Relaxed structures from a DFT study of these cases:
- In on Si's site with added H near the interface of HfO2/SiO2 on Si0.75Ge0.25(001) strained to Si
- In on Si's site near the interface of HfO2/SiO2 on Si0.75Ge0.25(001) strained to Si

They can include metastable forms and reference structures, such as a clean host or a free molecule. Learned potentials proposed many of the starting structures, and made any amorphous part.

A periodic cell (Ge22H5Hf33InO130Si99, charge -2), relaxed in HSE06:
290
Lattice="10.8885 0 0 0 10.8885 0 1.0626 -0.3853 38.1647" pbc="T T T"
O 2.841 2.751 0.049
O 8.311 8.125 0.102
Si 4.038 3.852 0.233
Si 9.47 9.262 0.214
Si 1.598 1.737 0.339
Si 1.995 7.063 0.305
Si 4.064 9.381 0.282
Si 7.202 6.982 0.414
Si 7.492 1.793 0.505
Si 9.127 3.554 0.495
Si 0.24 8.134 1.504
Ge 2.826 0.046 1.55
Si 8.506 0.04 1.64
Si 5.667 2.768 1.607
Si 3.059 5.5 1.637
Ge 5.58 8.177 1.637
Ge 8.299 5.382 1.735
Ge 0.063 2.748 1.764
Si 4.295 1.373 2.937
Ge 1.549 4.207 3.001
Si 9.808 6.781 2.961
Si 1.512 9.514 2.975
Ge 7.015 9.608 2.977
Si 6.902 4.082 3.129
Si 4.327 6.794 3.113
Si 9.763 1.281 3.173
Ge 8.399 8.146 4.343
Si 5.612 0.047 4.37
Ge 2.932 2.73 4.35
Si 8.339 2.709 4.411
Si 0.197 5.506 4.439
Si 2.902 8.19 4.37
Si 5.638 5.454 4.511
Si 0.251 10.832 4.472
Si 6.98 1.368 5.748
Si 4.277 9.555 5.75
Si 1.588 1.363 5.79
Si 4.24 4.101 5.791
Si 9.718 4.093 5.766
Si 1.56 6.849 5.766
Si 7.035 6.811 5.807
Si 9.74 9.498 5.774
Ge 8.361 -0.008 7.124
Si 0.213 2.739 7.122
Ge 5.61 2.717 7.136
Si 5.648 8.188 7.118
Si 2.961 0.04 7.157
Ge 2.881 5.466 7.183
Si 8.41 5.479 7.166
Ge 11.052 8.127 7.193
Si 9.771 1.365 8.482
Ge 7 4.126 8.527
Si 4.311 6.844 8.518
Si 6.998 9.504 8.517
Ge 1.569 9.56 8.543
Si 4.29 1.365 8.574
Si 1.464 4.121 8.564
Si 9.734 6.751 8.64
Si 2.925 2.818 9.839
Si 5.684 -0.024 9.884
Si 11.052 0.012 9.914
Ge 8.354 2.646 9.869
Si 5.625 5.506 9.905
Si 8.366 8.189 9.921
Ge 2.93 8.147 9.973
Si 10.946 5.314 10.067
Si 1.615 1.386 11.12
Si 4.229 4.199 11.244
Si 7.024 1.268 11.279
Si 1.47 6.782 11.312
Si 6.973 6.867 11.271
Si 4.36 9.551 11.277
Si 9.707 9.536 11.353
Si 9.449 3.858 11.568
Ge 2.986 0.097 12.526
H 8.539 2.96 12.55
Ge 11.155 2.613 12.562
Si 2.956 5.573 12.639
Si 8.352 -0.003 12.735
Ge 8.318 5.599 12.735
Ge 5.675 8.205 12.739
Si 11.094 8.197 12.704
In 5.663 2.776 12.795
Ge 1.635 4.072 13.872
Si 1.648 9.611 13.88
Si 9.759 1.332 14.044
Si 9.75 6.89 14.119
Si 4.224 1.244 14.202
Si 4.243 6.884 14.158
Si 7.077 4.257 14.273
Ge 7.044 9.563 14.306
Si 10.973 5.22 15.209
Si 0.504 0.188 15.301
Si 2.588 2.451 15.269
Si 8.777 3.037 15.313
Si 3.249 8.713 15.325
Si 5.035 10.329 15.433
Si 5.891 5.847 15.494
Si 8.248 7.91 15.643
O 1.418 1.448 15.832
O 9.947 4.082 15.864
O 6.976 6.961 16.021
H 0.855 5.852 16.309
O 3.053 3.284 16.604
O 8.21 2.252 16.661
O 11.193 10.214 16.71
O 2.472 8.597 16.823
O 5.125 5.456 16.904
H 5.295 10.68 16.863
O 8.926 8.144 17.152
Si 1.295 9.345 17.652
Si 7.871 2.745 18.141
Si 2.594 3.396 18.128
O 6.469 3.555 18.107
O 10.044 5.946 18.173
O 1.078 3.999 18.281
Si 5.31 4.668 18.271
Si 9.808 7.537 18.355
O 11.244 8.271 18.434
O 9.213 3.51 18.693
O 2.68 1.936 18.803
O 3.829 4.232 18.808
Si 10.502 4.518 18.788
O 1.996 10.264 18.81
O 7.5 1.512 19.113
O 5.935 5.582 19.472
Si 2.058 0.744 19.654
O 9.028 7.75 19.812
O 11.433 1.227 20.035
O 6.659 10.091 20.139
Si 7.524 0.568 20.395
O 10.707 4.76 20.378
O 9.102 0.248 20.66
O 2.898 0.564 21.031
Si 6.359 5.184 20.97
Si 10.388 1.021 21.211
O 7.8 4.55 21.299
Si 9.19 7.982 21.395
Hf 5.992 8.788 21.424
O 5.26 4.156 21.613
O 6.34 6.651 21.69
O 7.035 1.235 21.782
O 3.231 5.767 21.841
O 10.324 8.954 21.831
Hf 9.709 4.465 21.962
O 10.039 2.41 22.059
O 4.151 8.235 22.079
O 7.826 8.539 22.2
O 2.823 3.157 22.337
O 9.318 6.575 22.26
O 1.55 7.719 22.319
Si 3.865 4.372 22.354
O 11.062 0.287 22.498
Si 3.005 7.195 22.542
O 5.43 10.239 22.728
Hf 3.107 1.038 22.916
O 11.26 4.804 23.317
Hf 0.694 9.247 23.303
Hf 7.559 6.615 23.479
O 2.596 9.965 23.457
Hf 6.564 0.849 23.661
O 4.868 1.923 23.725
O 1.576 1.825 23.896
O 3.824 4.596 24.014
O 6.451 4.994 23.999
Hf 10.426 1.55 24.099
O 8.837 4.863 24.127
O 8.394 1.979 24.16
O 3.331 7.205 24.215
O 5.868 7.591 24.235
Hf 1.828 3.833 24.338
Hf 4.447 9.184 24.275
O 11.448 7.835 24.83
Hf 10.407 6.039 24.88
O 8.704 7.437 24.945
O 10.627 10.619 24.895
O 6.21 10.153 25.047
O 3.704 0.33 25.247
Hf 7.489 3.603 25.175
Hf 5.027 5.909 25.157
O 10.989 3.061 25.424
O 1.356 5.487 25.618
O 6.558 1.674 25.677
Hf 4.521 2.181 25.856
O 2.701 3.008 26.057
O 5.572 4.001 26.108
Hf 2.144 7.316 26.169
O 3.697 8.771 26.184
O 6.683 6.264 26.501
O 3.737 6.019 26.673
O 8.599 9.764 26.68
O 9.774 5.999 26.763
Hf 6.817 -0.242 26.902
Hf 8.287 7.574 26.937
Hf 10.519 10.425 26.946
O 1.449 0.768 27.02
O 1.272 9.119 27.036
O 7.974 3.749 27.073
Hf 3.014 10.466 27.07
O 9.92 1.45 27.208
Hf 0.928 2.706 27.317
O 4.686 0.902 27.511
O 6.486 8.83 27.717
Hf 6.499 4.911 28.06
O 1.934 6.901 28.229
O 9.963 7.932 28.18
O 7.252 1.138 28.337
O 10.377 3.91 28.356
Hf 8.864 2.495 28.539
O 2.227 3.784 28.478
O 4.894 3.686 28.644
Hf 3.369 5.465 28.655
O 8.015 6.166 28.707
Hf 9.947 5.853 28.902
O 5.206 6.398 29.006
O 2.765 9.713 29.039
O 10.612 10.324 29.027
Hf 0.82 8.504 29.136
Hf 5.585 1.877 29.36
O 0.911 1.864 29.515
Hf 5.754 8.335 29.546
O 7.288 3.458 29.568
O 5.399 10.489 29.815
O 3.717 1.505 30.049
O 11.057 6.926 30.264
O 9.26 1.865 30.424
Hf 2.346 2.967 30.358
O 2.881 5.099 30.535
O 7.367 8.209 30.523
Hf 10.883 0.478 30.74
Hf 3.603 10.367 30.686
O 9.534 4.641 30.904
O 0.884 9.348 31.042
O 4.404 8.481 31.051
O 5.841 2.49 31.397
Hf 7.919 3.233 31.56
O 1.935 0.833 31.752
O 1.051 3.674 31.817
Si 10.571 4.482 32.122
Si 7.705 8.395 32.09
O 3.498 3.376 32.215
O 7.061 4.917 32.23
O 9.162 7.83 32.338
Hf 11.153 7.854 32.307
O 9.868 0.089 32.429
O 2.388 7.202 32.412
O 7.461 9.939 32.468
Hf 2.505 5.175 32.62
Si 4.818 2.588 32.669
O 7.799 1.688 32.772
O 11.232 5.798 32.767
O 6.499 7.58 32.903
O 3.2 9.828 32.853
O 4.24 1.101 33.011
Si 8.4 0.235 33.081
Si 2.73 0.462 33.145
O 4.724 5.944 33.092
Hf 4.044 7.941 33.124
O 9.754 3.572 33.221
Si 6.372 5.93 33.246
O 5.42 3.295 34.001
O 11.167 8.71 34.085
O 1.905 0.771 34.453
O 2.44 5.194 34.57
O 8.248 0.051 34.696
O 7.18 5.832 34.651
Si 9.971 3.415 34.891
O 3.407 7.597 34.965
O 11.5 2.867 35.206
O 8.777 2.479 35.395
O 9.616 4.894 35.413
O 9.251 7.446 35.379
O 3.474 2.515 35.455
Si 5.099 2.774 35.537
Si 10.741 8.126 35.526
O 6.182 1.545 35.643
Si 1.945 1.939 35.594
Si 8.476 6.047 35.626
Si 2.433 6.437 35.605
Si 7.793 1.22 35.719
O 11.811 6.962 35.844
O 5.432 3.767 36.776
O 10.808 9.189 36.768
O 1.86 1.241 37.039
O 2.828 5.866 37.064
O 7.857 5.978 37.111
O 8.113 0.762 37.212
H 5.774 9.564 37.233
H 10.657 3.58 37.321
O 4.013 7.902 37.955
